Relaxed structures from a DFT study of the etch step (*N)3Si(OH) + H2O(g) → (*N)2Si(OH)2 + *NH (H2O breaking the Si-N back bond, with a neighbouring group of the surface as the proton's relay) on amorphous Si3N4 with 4.3 NH2 and 4.3 NH per nm²

They can include metastable forms, forms that only their symmetry keeps from distorting, and reference structures, such as a clean host or a free molecule. Many lattices were held, and may come from another functional. Learned potentials proposed many of the starting structures, and made any amorphous part.

A slab (29 H, 45 N, 2 O and 31 Si atoms), relaxed in r2SCAN+rVV10 with the first 39 atoms held:
107
Lattice="10.7284 0 0 0.5929 10.8538 0 0 0 22.5" pbc="T T F"
H 2.188 4.547 6
H 5.754 2.33 6.18
H 10.494 4.261 6.169
H 3.997 7.335 6.398
H 6.981 8.052 6.418
H 3.483 2.948 6.589
H 6.258 10.457 6.727
H 5.228 4.859 6.786
Si 1.007 4.577 6.898
H 1.956 8.568 7.009
H 10.335 1.802 7.179
N 3.734 6.919 7.282
Si 5.192 1.868 7.478
N 3.711 2.662 7.536
N 8.811 6.255 7.483
H 2.967 10.382 7.474
N 5.474 0.144 7.553
H 8.732 0.884 7.606
H 11.187 8.916 7.608
N 0.959 6.191 7.706
Si 7.428 7.49 7.714
N 8.138 0.096 7.828
Si 4.791 5.75 7.882
Si 2.231 7.385 7.867
N 10.335 8.554 8.019
N 1.193 3.546 8.275
Si 10.277 6.88 8.401
N 3.258 10.443 8.433
Si 10.619 2.415 8.501
N 6.178 6.616 8.522
Si 6.697 0.455 8.707
N 6.376 2.136 8.839
Si 2.889 3.427 8.774
Si 9.291 9.658 8.783
Si 8.696 4.95 8.914
N 7.897 8.588 8.904
N 9.094 3.269 8.985
N 3.942 4.813 9.137
N 2.371 7.853 9.543
Si 2.262 0.794 9.617
N 0.541 1.136 9.556
Si 3.486 9.262 9.627
Si 7.496 3.03 9.841
N 9.805 5.954 9.788
N 7.271 4.74 9.885
N 3.072 2.262 10.001
N 4.977 8.624 9.997
Si 6.636 8.919 10.036
Si 6.425 6.2 10.218
N 7.098 10.533 10.34
N 9.643 10.533 10.311
Si 3.924 5.097 10.821
N 3.429 10.557 10.807
Si 10.529 0.266 10.893
Si 1.956 7.075 11.097
N 7.03 7.595 11.095
N 5.011 6.285 11.249
N 2.297 5.348 11.27
N 7.786 2.463 11.465
Si 10.02 5.748 11.454
Si 8.422 10.345 11.506
Si 3.653 2.455 11.623
N 4.638 3.793 11.591
Si 4.7 7.945 11.615
N 0.968 9.672 11.591
N 11.103 7.053 11.758
N 10.514 4.121 11.881
N 4.733 1.271 12.245
N 3.029 7.984 12.153
N 10.498 1.352 12.264
Si 9.422 2.757 12.305
Si 4.375 10.704 12.265
Si 1.453 4.268 12.376
Si 10.63 8.58 12.413
N 8.958 8.872 12.355
Si 6.442 1.777 12.544
H 5.112 4.012 12.464
N 8.675 6.007 12.476
Si 7.915 7.518 12.535
N 2.225 2.723 12.588
N 5.256 9.274 12.593
Si 2.135 9.37 12.837
N 7.37 0.386 12.897
Si 1.282 1.41 13.228
N 2.936 10.833 13.308
H 8.811 5.558 13.379
H 5.783 9.12 13.449
H 7.832 10.657 13.714
N 6.189 2.892 13.817
H 1.867 5.911 13.799
O 1.503 5.019 13.868
N 0.847 8.823 13.867
N 9.024 3.045 13.979
N 7.061 7.661 14.041
H 6.94 3.456 14.188
H 6.403 6.913 14.237
H 8.485 2.263 14.347
H 5.42 2.752 14.455
H 9.926 2.963 14.47
H 0.903 8.181 14.645
N 0.82 1.886 14.823
H 7.701 7.708 14.829
H 10.65 5.41 14.938
H 9.303 4.776 15.19
O 9.789 5.601 15.349
H 0.351 1.168 15.364
H 1.583 2.262 15.373

A slab (29 H, 45 N, 2 O and 31 Si atoms), relaxed in r2SCAN+rVV10 with the first 39 atoms held:
107
Lattice="10.7284 0 0 0.5929 10.8538 0 0 0 22.5" pbc="T T F"
H 2.188 4.547 6
H 5.754 2.33 6.18
H 10.494 4.261 6.169
H 3.997 7.335 6.398
H 6.981 8.052 6.418
H 3.483 2.948 6.589
H 6.258 10.457 6.727
H 5.228 4.859 6.786
Si 1.007 4.577 6.898
H 1.956 8.568 7.009
H 10.335 1.802 7.179
N 3.734 6.919 7.282
Si 5.192 1.868 7.478
N 3.711 2.662 7.536
N 8.811 6.255 7.483
H 2.967 10.382 7.474
N 5.474 0.144 7.553
H 8.732 0.884 7.606
H 11.187 8.916 7.608
N 0.959 6.191 7.706
Si 7.428 7.49 7.714
N 8.138 0.096 7.828
Si 4.791 5.75 7.882
Si 2.231 7.385 7.867
N 10.335 8.554 8.019
N 1.193 3.546 8.275
Si 10.277 6.88 8.401
N 3.258 10.443 8.433
Si 10.619 2.415 8.501
N 6.178 6.616 8.522
Si 6.697 0.455 8.707
N 6.376 2.136 8.839
Si 2.889 3.427 8.774
Si 9.291 9.658 8.783
Si 8.696 4.95 8.914
N 7.897 8.588 8.904
N 9.094 3.269 8.985
N 3.942 4.813 9.137
N 2.371 7.853 9.543
N 0.541 1.122 9.54
Si 2.266 0.795 9.617
Si 3.491 9.257 9.622
Si 7.501 3.034 9.82
N 9.791 5.967 9.786
N 7.268 4.737 9.881
N 3.056 2.269 10.022
N 4.985 8.62 9.998
Si 6.646 8.91 10.044
Si 6.417 6.189 10.213
N 7.101 10.531 10.345
N 9.643 10.522 10.312
Si 3.883 5.101 10.823
N 3.436 10.552 10.803
Si 10.536 0.251 10.873
Si 1.952 7.061 11.092
N 7.052 7.57 11.092
N 5.008 6.276 11.244
N 2.255 5.359 11.261
N 7.816 2.477 11.44
Si 10.079 5.703 11.435
Si 8.425 10.352 11.512
N 4.611 3.802 11.635
Si 4.699 7.935 11.608
N 0.976 9.673 11.592
Si 3.607 2.465 11.662
N 10.575 4.099 11.79
N 11.1 7.061 11.75
N 4.736 1.28 12.242
N 10.504 1.336 12.237
Si 9.522 2.782 12.158
N 3.036 7.974 12.154
Si 4.389 10.702 12.253
Si 10.638 8.578 12.405
N 8.96 8.886 12.377
Si 6.448 1.802 12.492
N 8.727 5.998 12.503
Si 7.944 7.509 12.524
H 4.71 4.151 12.586
N 5.275 9.27 12.575
N 2.225 2.71 12.696
Si 1.622 4.391 12.71
Si 2.147 9.355 12.825
N 7.373 0.42 12.891
Si 1.281 1.377 13.225
N 2.951 10.814 13.304
H 8.999 5.688 13.43
H 5.763 9.104 13.449
H 6.526 3.887 13.543
H 3.133 5.92 13.533
O 2.987 4.979 13.706
H 7.831 10.705 13.715
N 6.373 2.925 13.83
N 0.86 8.807 13.869
N 9.16 2.998 13.962
O 0.608 4.767 14.049
N 7.096 7.645 14.037
H 8.173 2.857 14.243
H 9.51 3.922 14.229
H 6.524 6.867 14.342
H 5.512 2.89 14.364
H 9.83 2.356 14.47
H 0.984 8.058 14.539
H 1.218 5.049 14.743
N 0.661 1.606 14.849
H 7.649 7.983 14.814
H 0.489 0.701 15.281
H 1.296 2.121 15.449

A slab (29 H, 45 N, 2 O and 31 Si atoms), relaxed in r2SCAN+rVV10 with the first 39 atoms held:
107
Lattice="10.7284 0 0 0.5929 10.8538 0 0 0 22.5" pbc="T T F"
H 2.188 4.547 6
H 5.754 2.33 6.18
H 10.494 4.261 6.169
H 3.997 7.335 6.398
H 6.981 8.052 6.418
H 3.483 2.948 6.589
H 6.258 10.457 6.727
H 5.228 4.859 6.786
Si 1.007 4.577 6.898
H 1.956 8.568 7.009
H 10.335 1.802 7.179
N 3.734 6.919 7.282
Si 5.192 1.868 7.478
N 3.711 2.662 7.536
N 8.811 6.255 7.483
H 2.967 10.382 7.474
N 5.474 0.144 7.553
H 8.732 0.884 7.606
H 11.187 8.916 7.608
N 0.959 6.191 7.706
Si 7.428 7.49 7.714
N 8.138 0.096 7.828
Si 4.791 5.75 7.882
Si 2.231 7.385 7.867
N 10.335 8.554 8.019
N 1.193 3.546 8.275
Si 10.277 6.88 8.401
N 3.258 10.443 8.433
Si 10.619 2.415 8.501
N 6.178 6.616 8.522
Si 6.697 0.455 8.707
N 6.376 2.136 8.839
Si 2.889 3.427 8.774
Si 9.291 9.658 8.783
Si 8.696 4.95 8.914
N 7.897 8.588 8.904
N 9.094 3.269 8.985
N 3.942 4.813 9.137
N 2.371 7.853 9.543
N 0.541 1.121 9.539
Si 2.266 0.795 9.617
Si 3.491 9.257 9.622
Si 7.501 3.034 9.819
N 9.79 5.968 9.787
N 7.268 4.737 9.881
N 3.056 2.269 10.022
N 4.985 8.62 9.998
Si 6.645 8.91 10.043
Si 6.417 6.189 10.213
N 7.099 10.531 10.345
N 9.642 10.524 10.312
Si 3.882 5.102 10.823
N 3.435 10.552 10.803
Si 10.535 0.252 10.873
Si 1.95 7.062 11.092
N 7.051 7.57 11.092
N 5.007 6.276 11.245
N 2.254 5.359 11.262
N 7.816 2.475 11.438
Si 10.077 5.703 11.437
Si 8.423 10.354 11.511
N 4.608 3.803 11.636
Si 4.699 7.936 11.608
N 0.973 9.673 11.591
Si 3.605 2.464 11.663
N 10.572 4.099 11.791
N 11.098 7.061 11.751
N 4.734 1.28 12.245
N 10.503 1.337 12.237
Si 9.521 2.781 12.159
N 3.035 7.974 12.154
Si 4.388 10.702 12.254
Si 10.636 8.578 12.405
N 8.958 8.888 12.376
Si 6.447 1.803 12.491
N 8.724 5.999 12.504
Si 7.943 7.51 12.525
H 4.705 4.152 12.588
N 5.273 9.27 12.576
N 2.224 2.71 12.697
Si 1.622 4.392 12.711
Si 2.145 9.355 12.823
N 7.372 0.422 12.891
Si 1.279 1.378 13.227
N 2.949 10.814 13.304
H 8.989 5.684 13.431
H 6.525 3.892 13.53
H 3.138 5.918 13.532
H 5.759 9.102 13.451
O 2.988 4.979 13.707
H 7.817 10.701 13.709
N 6.373 2.931 13.824
N 0.859 8.807 13.868
N 9.157 2.998 13.962
N 7.093 7.648 14.037
O 0.609 4.765 14.051
H 8.168 2.863 14.24
H 9.513 3.92 14.229
H 6.528 6.868 14.348
H 5.511 2.901 14.358
H 9.82 2.352 14.47
H 0.984 8.058 14.538
H 1.22 5.055 14.742
N 0.658 1.603 14.849
H 7.643 8 14.81
H 0.491 0.697 15.28
H 1.286 2.123 15.452

A slab (29 H, 45 N, 2 O and 31 Si atoms), relaxed in r2SCAN+rVV10 with the first 39 atoms held:
107
Lattice="10.7284 0 0 0.5929 10.8538 0 0 0 22.5" pbc="T T F"
H 2.188 4.547 6
H 5.754 2.33 6.18
H 10.494 4.261 6.169
H 3.997 7.335 6.398
H 6.981 8.052 6.418
H 3.483 2.948 6.589
H 6.258 10.457 6.727
H 5.228 4.859 6.786
Si 1.007 4.577 6.898
H 1.956 8.568 7.009
H 10.335 1.802 7.179
N 3.734 6.919 7.282
Si 5.192 1.868 7.478
N 3.711 2.662 7.536
N 8.811 6.255 7.483
H 2.967 10.382 7.474
N 5.474 0.144 7.553
H 8.732 0.884 7.606
H 11.187 8.916 7.608
N 0.959 6.191 7.706
Si 7.428 7.49 7.714
N 8.138 0.096 7.828
Si 4.791 5.75 7.882
Si 2.231 7.385 7.867
N 10.335 8.554 8.019
N 1.193 3.546 8.275
Si 10.277 6.88 8.401
N 3.258 10.443 8.433
Si 10.619 2.415 8.501
N 6.178 6.616 8.522
Si 6.697 0.455 8.707
N 6.376 2.136 8.839
Si 2.889 3.427 8.774
Si 9.291 9.658 8.783
Si 8.696 4.95 8.914
N 7.897 8.588 8.904
N 9.094 3.269 8.985
N 3.942 4.813 9.137
N 2.371 7.853 9.543
Si 2.257 0.788 9.62
N 0.54 1.143 9.561
Si 3.493 9.257 9.628
Si 7.486 3.029 9.841
N 9.809 5.975 9.78
N 7.282 4.743 9.9
N 3.045 2.268 10.014
N 4.991 8.629 10.003
Si 6.65 8.923 10.045
Si 6.453 6.214 10.219
N 7.115 10.531 10.345
N 9.655 10.528 10.317
Si 3.979 5.105 10.815
N 3.425 10.551 10.807
Si 10.533 0.276 10.907
H 0.266 3.676 10.982
Si 1.996 7.081 11.137
N 7.061 7.603 11.106
N 5.053 6.294 11.258
N 7.732 2.403 11.443
N 2.406 5.381 11.435
Si 10.055 5.732 11.443
N 4.741 3.765 11.498
Si 8.439 10.331 11.513
Si 3.714 2.454 11.595
N 10.286 4.032 11.615
Si 4.724 7.959 11.624
N 0.966 9.695 11.621
N 0.404 7.047 11.739
N 4.76 1.243 12.193
N 3.056 8.029 12.165
N 10.525 1.404 12.257
Si 9.343 2.733 12.253
Si 4.372 10.712 12.265
H 5.155 4.023 12.389
Si 10.66 8.559 12.421
N 8.985 8.861 12.374
Si 6.436 1.735 12.545
N 8.775 6.035 12.536
Si 7.952 7.506 12.549
N 5.264 9.292 12.605
N 2.396 2.791 12.702
N 7.401 0.372 12.908
Si 2.138 9.409 12.854
Si 2.282 4.509 12.971
Si 1.31 1.518 13.22
H 8.591 5.308 13.222
N 2.335 0.044 13.304
H 5.813 9.144 13.446
H 7.913 10.669 13.747
N 6.171 2.767 13.888
N 8.934 3.238 13.857
O 1.017 4.91 13.93
O 3.624 4.913 13.876
N 0.882 8.787 13.88
H 3.664 5.864 14.034
N 7.049 7.634 14.032
H 6.789 3.535 14.102
H 5.23 2.921 14.22
H 6.447 6.846 14.25
H 8.429 2.56 14.417
H 9.765 3.504 14.37
H 0.857 4.154 14.526
H 1.021 8.031 14.54
N 0.816 2.016 14.814
H 7.638 7.807 14.839
H 10.747 1.502 15.172
H 1.572 1.911 15.485

A slab (29 H, 45 N, 2 O and 31 Si atoms), relaxed in r2SCAN+rVV10 with the first 39 atoms held:
107
Lattice="10.7284 0 0 0.5929 10.8538 0 0 0 22.5" pbc="T T F"
H 2.188 4.547 6
H 5.754 2.33 6.18
H 10.494 4.261 6.169
H 3.997 7.335 6.398
H 6.981 8.052 6.418
H 3.483 2.948 6.589
H 6.258 10.457 6.727
H 5.228 4.859 6.786
Si 1.007 4.577 6.898
H 1.956 8.568 7.009
H 10.335 1.802 7.179
N 3.734 6.919 7.282
Si 5.192 1.868 7.478
N 3.711 2.662 7.536
N 8.811 6.255 7.483
H 2.967 10.382 7.474
N 5.474 0.144 7.553
H 8.732 0.884 7.606
H 11.187 8.916 7.608
N 0.959 6.191 7.706
Si 7.428 7.49 7.714
N 8.138 0.096 7.828
Si 4.791 5.75 7.882
Si 2.231 7.385 7.867
N 10.335 8.554 8.019
N 1.193 3.546 8.275
Si 10.277 6.88 8.401
N 3.258 10.443 8.433
Si 10.619 2.415 8.501
N 6.178 6.616 8.522
Si 6.697 0.455 8.707
N 6.376 2.136 8.839
Si 2.889 3.427 8.774
Si 9.291 9.658 8.783
Si 8.696 4.95 8.914
N 7.897 8.588 8.904
N 9.094 3.269 8.985
N 3.942 4.813 9.137
N 2.371 7.853 9.543
Si 2.26 0.791 9.616
N 0.54 1.137 9.56
Si 3.487 9.26 9.63
Si 7.499 3.029 9.841
N 9.796 5.965 9.78
N 7.274 4.74 9.892
N 3.073 2.259 9.995
N 4.982 8.625 9.994
Si 6.64 8.92 10.039
Si 6.427 6.2 10.215
N 7.104 10.533 10.345
N 9.647 10.521 10.316
Si 3.925 5.091 10.828
N 3.432 10.561 10.809
Si 10.527 0.271 10.899
Si 1.966 7.065 11.104
N 7.033 7.593 11.1
N 5.016 6.28 11.248
N 2.305 5.338 11.301
Si 10.033 5.756 11.437
N 7.798 2.462 11.465
Si 8.428 10.337 11.512
Si 3.663 2.438 11.608
N 4.636 3.784 11.597
Si 4.708 7.942 11.61
N 0.965 9.693 11.625
N 11.105 7.063 11.725
N 10.517 4.117 11.783
N 3.041 7.99 12.134
N 4.743 1.268 12.253
N 10.496 1.37 12.265
Si 9.445 2.776 12.269
Si 4.382 10.699 12.267
Si 1.423 4.245 12.367
Si 10.643 8.57 12.421
N 8.964 8.862 12.374
H 5.128 3.994 12.463
N 8.725 6.027 12.501
Si 7.92 7.513 12.543
Si 6.459 1.777 12.562
N 2.229 2.698 12.585
N 5.266 9.273 12.585
Si 2.145 9.346 12.843
N 7.393 0.388 12.901
Si 1.281 1.37 13.247
H 8.575 5.33 13.222
N 2.947 10.812 13.319
H 5.777 9.112 13.449
H 7.889 10.679 13.735
N 6.229 2.892 13.829
N 9.092 3.251 13.906
O 1.265 4.858 13.894
N 0.876 8.754 13.876
N 7.034 7.634 14.032
H 6.994 3.471 14.143
H 3.276 3.137 14.248
H 6.382 6.887 14.246
H 9.842 3.794 14.325
H 8.744 2.549 14.548
H 5.459 2.823 14.484
H 1.997 4.633 14.496
H 1.015 7.971 14.504
H 7.616 7.795 14.846
N 0.957 1.633 14.926
H 0.117 2.136 15.174
O 3.392 3.38 15.187
H 0.986 0.76 15.442
H 2.713 2.799 15.576

A slab (29 H, 45 N, 2 O and 31 Si atoms), relaxed in r2SCAN+rVV10 with the first 39 atoms held:
107
Lattice="10.7284 0 0 0.5929 10.8538 0 0 0 22.5" pbc="T T F"
H 2.188 4.547 6
H 5.754 2.33 6.18
H 10.494 4.261 6.169
H 3.997 7.335 6.398
H 6.981 8.052 6.418
H 3.483 2.948 6.589
H 6.258 10.457 6.727
H 5.228 4.859 6.786
Si 1.007 4.577 6.898
H 1.956 8.568 7.009
H 10.335 1.802 7.179
N 3.734 6.919 7.282
Si 5.192 1.868 7.478
N 3.711 2.662 7.536
N 8.811 6.255 7.483
H 2.967 10.382 7.474
N 5.474 0.144 7.553
H 8.732 0.884 7.606
H 11.187 8.916 7.608
N 0.959 6.191 7.706
Si 7.428 7.49 7.714
N 8.138 0.096 7.828
Si 4.791 5.75 7.882
Si 2.231 7.385 7.867
N 10.335 8.554 8.019
N 1.193 3.546 8.275
Si 10.277 6.88 8.401
N 3.258 10.443 8.433
Si 10.619 2.415 8.501
N 6.178 6.616 8.522
Si 6.697 0.455 8.707
N 6.376 2.136 8.839
Si 2.889 3.427 8.774
Si 9.291 9.658 8.783
Si 8.696 4.95 8.914
N 7.897 8.588 8.904
N 9.094 3.269 8.985
N 3.942 4.813 9.137
N 2.371 7.853 9.543
Si 2.263 0.795 9.615
N 0.541 1.138 9.557
Si 3.483 9.262 9.629
Si 7.497 3.029 9.841
N 9.809 5.955 9.785
N 7.281 4.745 9.908
N 3.08 2.26 9.993
N 4.979 8.625 9.993
Si 6.636 8.919 10.037
Si 6.415 6.201 10.211
N 7.102 10.531 10.342
N 9.647 10.525 10.313
Si 3.916 5.096 10.825
N 3.43 10.561 10.804
Si 10.532 0.266 10.894
Si 1.962 7.068 11.11
N 7.033 7.586 11.093
N 5.009 6.286 11.249
N 2.294 5.342 11.281
Si 10.049 5.745 11.446
N 7.79 2.461 11.463
Si 8.426 10.342 11.506
Si 3.658 2.451 11.615
N 4.645 3.791 11.586
Si 4.693 7.948 11.611
N 0.972 9.679 11.596
N 10.521 4.118 11.85
N 11.104 7.057 11.764
N 3.033 7.998 12.141
N 4.742 1.269 12.235
N 10.499 1.35 12.266
Si 9.44 2.755 12.289
Si 4.376 10.706 12.26
Si 1.458 4.259 12.41
Si 10.644 8.588 12.423
N 8.963 8.862 12.363
Si 6.447 1.771 12.545
H 5.087 4.016 12.473
Si 7.908 7.531 12.535
N 2.236 2.707 12.575
N 8.766 6.052 12.56
N 5.266 9.278 12.579
Si 2.141 9.369 12.842
N 7.385 0.386 12.897
H 8.302 5.235 12.951
Si 1.289 1.411 13.235
N 2.944 10.832 13.309
H 5.767 9.13 13.451
H 7.859 10.665 13.721
N 6.184 2.872 13.83
N 9.007 3.146 13.931
O 1.533 4.86 13.928
N 0.857 8.823 13.872
N 7.02 7.643 14.024
H 6.937 3.403 14.242
H 0.871 5.5 14.248
H 9.621 6.157 14.205
H 6.288 6.957 14.18
H 8.566 2.345 14.38
H 5.38 2.75 14.427
H 9.895 3.245 14.431
H 0.925 8.126 14.602
N 0.804 1.87 14.825
H 7.625 7.652 14.84
O 10.124 6.268 15.048
H 0.358 1.132 15.359
H 1.55 2.278 15.375
H 9.846 5.52 15.588

A slab (29 H, 45 N, 2 O and 31 Si atoms), relaxed in r2SCAN+rVV10 with the first 39 atoms held:
107
Lattice="10.7284 0 0 0.5929 10.8538 0 0 0 22.5" pbc="T T F"
H 2.188 4.547 6
H 5.754 2.33 6.18
H 10.494 4.261 6.169
H 3.997 7.335 6.398
H 6.981 8.052 6.418
H 3.483 2.948 6.589
H 6.258 10.457 6.727
H 5.228 4.859 6.786
Si 1.007 4.577 6.898
H 1.956 8.568 7.009
H 10.335 1.802 7.179
N 3.734 6.919 7.282
Si 5.192 1.868 7.478
N 3.711 2.662 7.536
N 8.811 6.255 7.483
H 2.967 10.382 7.474
N 5.474 0.144 7.553
H 8.732 0.884 7.606
H 11.187 8.916 7.608
N 0.959 6.191 7.706
Si 7.428 7.49 7.714
N 8.138 0.096 7.828
Si 4.791 5.75 7.882
Si 2.231 7.385 7.867
N 10.335 8.554 8.019
N 1.193 3.546 8.275
Si 10.277 6.88 8.401
N 3.258 10.443 8.433
Si 10.619 2.415 8.501
N 6.178 6.616 8.522
Si 6.697 0.455 8.707
N 6.376 2.136 8.839
Si 2.889 3.427 8.774
Si 9.291 9.658 8.783
Si 8.696 4.95 8.914
N 7.897 8.588 8.904
N 9.094 3.269 8.985
N 3.942 4.813 9.137
N 2.371 7.853 9.543
Si 2.261 0.792 9.617
N 0.54 1.143 9.568
Si 3.485 9.262 9.631
Si 7.495 3.029 9.84
N 9.804 5.955 9.785
N 7.273 4.742 9.892
N 3.09 2.253 9.982
N 4.98 8.626 9.998
Si 6.639 8.919 10.039
Si 6.427 6.202 10.217
N 7.102 10.531 10.343
N 9.645 10.523 10.315
Si 3.93 5.097 10.823
N 3.422 10.559 10.811
Si 10.523 0.271 10.903
Si 1.962 7.076 11.106
N 7.037 7.593 11.1
N 2.309 5.35 11.295
N 5.015 6.287 11.253
Si 10.033 5.75 11.449
N 7.787 2.459 11.459
Si 8.424 10.338 11.511
Si 3.672 2.441 11.598
N 4.65 3.787 11.582
Si 4.699 7.949 11.615
N 0.96 9.69 11.62
N 11.103 7.061 11.734
N 10.518 4.113 11.834
N 3.033 7.999 12.14
N 4.739 1.262 12.235
N 10.482 1.359 12.279
Si 9.418 2.766 12.283
Si 1.452 4.241 12.34
Si 4.369 10.706 12.271
Si 10.639 8.572 12.421
N 8.961 8.863 12.375
N 2.231 2.697 12.529
H 5.104 4.011 12.463
N 8.72 6.021 12.51
Si 7.921 7.511 12.543
Si 6.442 1.773 12.556
N 5.254 9.278 12.594
Si 2.135 9.364 12.847
N 7.382 0.387 12.896
Si 1.281 1.418 13.214
H 8.609 5.332 13.248
N 2.927 10.837 13.321
H 5.778 9.125 13.45
H 7.878 10.683 13.733
N 6.194 2.842 13.856
N 8.987 3.189 13.914
O 1.499 4.919 13.873
N 0.865 8.769 13.878
N 7.035 7.641 14.034
H 6.87 3.541 14.123
H 6.386 6.891 14.245
H 5.307 2.915 14.342
H 8.44 2.475 14.386
H 9.842 3.285 14.457
H 1.031 4.336 14.492
H 1.009 7.992 14.512
H 3.036 4.211 14.709
N 0.866 1.995 14.802
H 7.623 7.794 14.845
H 0.222 1.397 15.31
O 3.634 3.716 15.303
H 1.705 2.11 15.368
H 3.826 4.328 16.02

A slab (29 H, 45 N, 2 O and 31 Si atoms), relaxed in r2SCAN+rVV10 with the first 39 atoms held:
107
Lattice="10.7284 0 0 0.5929 10.8538 0 0 0 22.5" pbc="T T F"
H 2.188 4.547 6
H 5.754 2.33 6.18
H 10.494 4.261 6.169
H 3.997 7.335 6.398
H 6.981 8.052 6.418
H 3.483 2.948 6.589
H 6.258 10.457 6.727
H 5.228 4.859 6.786
Si 1.007 4.577 6.898
H 1.956 8.568 7.009
H 10.335 1.802 7.179
N 3.734 6.919 7.282
Si 5.192 1.868 7.478
N 3.711 2.662 7.536
N 8.811 6.255 7.483
H 2.967 10.382 7.474
N 5.474 0.144 7.553
H 8.732 0.884 7.606
H 11.187 8.916 7.608
N 0.959 6.191 7.706
Si 7.428 7.49 7.714
N 8.138 0.096 7.828
Si 4.791 5.75 7.882
Si 2.231 7.385 7.867
N 10.335 8.554 8.019
N 1.193 3.546 8.275
Si 10.277 6.88 8.401
N 3.258 10.443 8.433
Si 10.619 2.415 8.501
N 6.178 6.616 8.522
Si 6.697 0.455 8.707
N 6.376 2.136 8.839
Si 2.889 3.427 8.774
Si 9.291 9.658 8.783
Si 8.696 4.95 8.914
N 7.897 8.588 8.904
N 9.094 3.269 8.985
N 3.942 4.813 9.137
N 2.371 7.853 9.543
Si 2.26 0.793 9.618
N 0.54 1.137 9.56
Si 3.485 9.262 9.628
Si 7.496 3.031 9.839
N 9.807 5.953 9.786
N 7.27 4.741 9.884
N 3.072 2.262 10
N 4.976 8.624 9.997
Si 6.635 8.92 10.036
Si 6.425 6.201 10.218
N 7.098 10.533 10.341
N 9.643 10.528 10.313
Si 3.925 5.097 10.82
N 3.427 10.556 10.808
Si 10.526 0.266 10.897
Si 1.955 7.077 11.097
N 7.025 7.598 11.098
N 2.301 5.35 11.273
N 5.012 6.284 11.25
N 7.785 2.465 11.464
Si 10.024 5.748 11.451
Si 8.422 10.339 11.507
Si 3.654 2.453 11.623
N 4.638 3.792 11.591
Si 4.701 7.945 11.615
N 0.966 9.675 11.599
N 11.101 7.056 11.752
N 10.519 4.121 11.87
N 4.734 1.269 12.245
N 3.029 7.983 12.155
N 10.49 1.355 12.267
Si 9.423 2.763 12.299
Si 4.372 10.704 12.267
Si 1.454 4.266 12.369
Si 10.631 8.578 12.419
N 8.956 8.864 12.358
Si 6.444 1.774 12.543
H 5.112 4.008 12.464
N 8.673 5.999 12.463
Si 7.915 7.51 12.537
N 2.225 2.72 12.586
N 5.254 9.275 12.595
Si 2.133 9.369 12.844
N 7.376 0.386 12.896
Si 1.275 1.413 13.231
H 8.712 5.444 13.312
N 2.933 10.836 13.311
H 5.785 9.124 13.449
H 7.849 10.663 13.719
N 6.189 2.887 13.818
H 1.968 5.864 13.813
O 1.492 5.025 13.859
N 0.846 8.819 13.871
N 9.017 3.122 13.957
N 7.061 7.649 14.043
H 6.938 3.457 14.184
H 6.391 6.912 14.24
H 8.517 2.342 14.379
H 5.42 2.746 14.456
H 9.913 3.136 14.456
H 0.89 8.173 14.647
N 0.803 1.89 14.821
H 7.703 7.697 14.83
H 10.738 5.572 14.869
H 0.27 1.192 15.33
H 1.575 2.196 15.401
O 9.984 5.919 15.383
H 9.402 5.153 15.45

A slab (29 H, 45 N, 2 O and 31 Si atoms), relaxed in r2SCAN+rVV10 with the first 39 atoms held:
107
Lattice="10.7284 0 0 0.5929 10.8538 0 0 0 22.5" pbc="T T F"
H 2.188 4.547 6
H 5.754 2.33 6.18
H 10.494 4.261 6.169
H 3.997 7.335 6.398
H 6.981 8.052 6.418
H 3.483 2.948 6.589
H 6.258 10.457 6.727
H 5.228 4.859 6.786
Si 1.007 4.577 6.898
H 1.956 8.568 7.009
H 10.335 1.802 7.179
N 3.734 6.919 7.282
Si 5.192 1.868 7.478
N 3.711 2.662 7.536
N 8.811 6.255 7.483
H 2.967 10.382 7.474
N 5.474 0.144 7.553
H 8.732 0.884 7.606
H 11.187 8.916 7.608
N 0.959 6.191 7.706
Si 7.428 7.49 7.714
N 8.138 0.096 7.828
Si 4.791 5.75 7.882
Si 2.231 7.385 7.867
N 10.335 8.554 8.019
N 1.193 3.546 8.275
Si 10.277 6.88 8.401
N 3.258 10.443 8.433
Si 10.619 2.415 8.501
N 6.178 6.616 8.522
Si 6.697 0.455 8.707
N 6.376 2.136 8.839
Si 2.889 3.427 8.774
Si 9.291 9.658 8.783
Si 8.696 4.95 8.914
N 7.897 8.588 8.904
N 9.094 3.269 8.985
N 3.942 4.813 9.137
N 2.371 7.853 9.543
Si 2.257 0.788 9.621
N 0.538 1.14 9.555
Si 3.495 9.256 9.626
Si 7.485 3.031 9.844
N 9.812 5.965 9.774
N 7.284 4.745 9.903
N 3.036 2.273 10.023
N 4.992 8.624 10.001
Si 6.65 8.92 10.048
Si 6.45 6.214 10.218
N 7.111 10.531 10.345
N 9.65 10.53 10.317
Si 3.972 5.108 10.817
N 3.431 10.551 10.802
Si 10.531 0.278 10.903
H 0.301 3.69 11.058
Si 1.993 7.078 11.133
N 7.072 7.595 11.103
N 5.052 6.295 11.258
N 2.399 5.379 11.427
Si 10.049 5.748 11.431
N 7.731 2.422 11.455
N 4.72 3.771 11.519
Si 8.433 10.334 11.515
Si 3.688 2.462 11.616
Si 4.713 7.958 11.623
N 0.968 9.697 11.612
N 10.302 4.051 11.672
N 0.394 7.061 11.718
N 4.748 1.253 12.204
N 10.526 1.402 12.249
N 3.05 8.026 12.161
Si 9.341 2.722 12.278
Si 4.372 10.711 12.262
H 5.127 4.034 12.411
Si 10.658 8.568 12.415
N 8.982 8.866 12.379
Si 6.427 1.745 12.547
N 8.797 6.049 12.56
Si 7.949 7.512 12.555
N 5.267 9.289 12.596
N 2.367 2.803 12.725
Si 2.139 9.408 12.846
N 7.382 0.373 12.903
Si 2.258 4.525 12.99
Si 1.303 1.506 13.242
H 8.559 5.293 13.198
N 2.339 0.036 13.293
H 5.812 9.147 13.441
H 10.887 4.82 13.689
H 7.924 10.688 13.755
N 6.172 2.786 13.887
N 8.988 3.203 13.902
O 3.583 4.93 13.908
N 0.88 8.791 13.872
O 1.057 5.016 13.975
N 7.029 7.629 14.026
H 6.753 3.586 14.087
H 3.565 5.861 14.155
H 6.361 6.883 14.194
H 5.237 2.898 14.251
H 8.322 2.613 14.391
H 9.857 3.127 14.443
H 1.014 8.041 14.538
N 0.753 1.904 14.825
H 7.606 7.722 14.854
H 0.198 1.175 15.261
H 1.483 2.187 15.467
